Relaxed structures: Cd0.3125Mg0.6875S0.1875Te0.8125/Hg0.375Mg0.625S0.4375Te0.5625 on MgSe0.5625Te0.4375(001)

Each layer is strained to the substrate's lattice, and an alloy is one quasirandom cell.

Bulk Cd0.3125Mg0.6875S0.1875Te0.8125, strained in its (001) plane (5 Cd, 11 Mg, 3 S and 13 Te atoms), relaxed in r2SCAN+rVV10:
32
Lattice="8.713 0 0 0 8.713 0 0 0 13.0715" pbc="T T T"
Cd 4.419 8.545 0.623
Cd 0.006 8.684 0.734
Cd 4.484 4.476 0.807
Mg 8.509 4.362 0.98
Te 2.242 0.004 2.428
Te 2.171 4.402 2.404
S 6.526 4.395 2.413
Te 6.527 8.647 2.454
Mg 6.533 6.315 3.936
Cd 6.524 2.308 3.961
Mg 2.187 2.232 4.094
Mg 2.178 6.538 4.133
Te 4.425 6.489 5.712
Te 8.644 6.473 5.719
Te 4.374 2.267 5.766
Te 8.695 2.26 5.779
Mg 4.358 0.002 7.327
Mg 8.662 8.688 7.349
Mg 4.554 4.404 7.52
Mg 8.522 4.413 7.569
S 6.512 4.401 9.036
Te 2.207 4.468 8.983
Te 2.172 8.629 9.022
Te 6.499 8.655 9.054
Mg 6.537 2.347 10.415
Cd 2.161 2.216 10.622
Mg 6.371 6.344 10.623
Mg 2.377 6.515 10.84
Te 4.453 2.217 12.214
Te 8.607 2.274 12.244
Te 8.669 6.409 12.201
S 4.439 6.453 12.183

Bulk Hg0.375Mg0.625S0.4375Te0.5625, strained in its (001) plane (6 Hg, 10 Mg, 7 S and 9 Te atoms), relaxed in r2SCAN+rVV10:
32
Lattice="8.713 0 0 0 8.713 0 0 0 12.2072" pbc="T T T"
Mg 4.353 0.227 0.438
Hg 0.101 0.092 0.485
Mg 4.561 4.147 0.708
Mg 8.516 4.133 0.71
Te 6.531 0.04 2.144
S 6.547 4.207 2.141
Te 2.165 4.278 2.182
Te 2.267 0.122 2.262
Hg 6.473 6.344 3.596
Mg 2.214 6.526 3.757
Hg 6.636 2.211 3.879
Mg 1.951 2.235 4.025
Te 4.339 2.311 5.439
Te 8.677 6.557 5.381
S 8.684 2.236 5.451
Te 4.373 6.398 5.482
Hg 4.484 0.026 6.992
Hg 8.62 0.155 7.012
Hg 8.661 4.304 7.009
Mg 4.384 4.299 7.318
S 2.208 4.248 8.482
S 6.517 4.293 8.537
Te 2.178 0.096 8.624
S 6.551 0.11 8.578
Mg 6.531 6.562 9.586
Mg 2.179 6.298 9.771
Mg 6.545 2.212 9.925
Mg 2.164 2.441 10.143
S 4.412 2.276 11.301
S 8.658 2.305 11.279
Te 8.652 6.393 11.311
Te 4.415 6.475 11.368

A superlattice of the two layers (9 Cd, 9 Hg, 30 Mg, 13 S and 35 Te atoms), relaxed in r2SCAN:
96
Lattice="8.713 0 0 0 8.713 0 0 0 37.9211" pbc="T T T"
Cd 0.006 0.109 0.7
Mg 8.494 4.179 0.883
Cd 4.348 8.689 0.903
Cd 4.477 4.396 1.123
Te 2.044 4.346 2.499
S 6.633 4.344 2.487
Te 6.601 8.692 2.515
Te 2.115 0.024 2.576
Mg 6.6 6.316 3.932
Cd 6.586 2.301 4.072
Mg 2.145 2.23 4.224
Mg 2.138 6.497 4.183
Te 4.446 6.467 5.664
Te 4.383 2.247 5.797
Te 8.633 6.478 5.779
Te 8.699 2.257 5.921
Mg 4.388 8.674 7.306
Mg 8.684 8.666 7.414
Mg 4.562 4.401 7.498
Mg 8.522 4.438 7.615
S 6.497 4.415 9.027
Te 2.226 4.465 8.961
Te 2.215 8.609 9.013
Te 6.496 8.659 9.056
Mg 6.544 2.362 10.381
Cd 2.164 2.208 10.583
Mg 6.362 6.35 10.591
Mg 2.378 6.494 10.805
Te 8.665 6.416 12.134
S 4.437 6.455 12.12
Te 4.462 2.215 12.157
Te 8.608 2.287 12.201
Cd 4.423 8.544 13.617
Cd 8.699 8.685 13.74
Cd 4.493 4.482 13.791
Mg 8.51 4.391 13.983
Te 2.185 4.394 15.369
S 6.52 4.423 15.394
Te 2.243 8.671 15.402
Te 6.513 8.625 15.458
Cd 6.497 2.317 16.895
Mg 6.502 6.309 16.948
Mg 2.244 2.199 16.997
Mg 2.243 6.504 17.105
Te 0.016 2.315 18.601
Te 8.686 6.382 18.623
Te 4.369 2.268 18.713
Te 4.425 6.459 18.764
Hg 0.059 8.707 20.142
Mg 4.354 0.03 20.273
Mg 4.519 4.336 20.543
Mg 8.542 4.357 20.479
S 6.558 4.297 21.874
Te 6.564 8.706 21.895
Te 2.202 0.052 21.99
Te 2.14 4.323 21.98
Hg 6.48 6.365 23.431
Hg 6.635 2.235 23.539
Mg 2.2 6.535 23.576
Mg 1.923 2.195 23.715
S 8.672 2.238 25.14
Te 4.328 2.329 25.092
Te 8.683 6.569 25.177
Te 4.364 6.412 25.261
Hg 4.481 0.089 26.694
Hg 8.679 4.278 26.732
Hg 8.632 0.204 26.754
Mg 4.392 4.267 27.021
S 2.226 4.233 28.171
S 6.515 4.28 28.224
Te 2.195 0.101 28.337
S 6.545 0.125 28.273
Mg 6.531 6.563 29.228
Mg 2.203 6.284 29.446
Mg 6.552 2.213 29.606
Mg 2.178 2.446 29.83
S 8.665 2.316 30.907
Te 8.654 6.393 30.937
S 4.42 2.286 30.951
Te 4.433 6.481 31.019
Hg 0.136 0.099 32.296
Mg 4.314 0.236 32.268
Mg 8.491 4.13 32.533
Mg 4.578 4.151 32.555
Te 6.535 0.071 33.9
Te 2.158 4.26 33.934
S 6.549 4.211 33.977
Te 2.257 0.134 34.109
Hg 6.543 6.408 35.366
Mg 2.165 6.483 35.506
Hg 6.583 2.178 35.688
Mg 1.928 2.292 35.821
Te 8.705 6.424 37.17
Te 4.361 6.465 37.153
Te 4.3 2.262 37.259
S 8.674 2.282 37.26
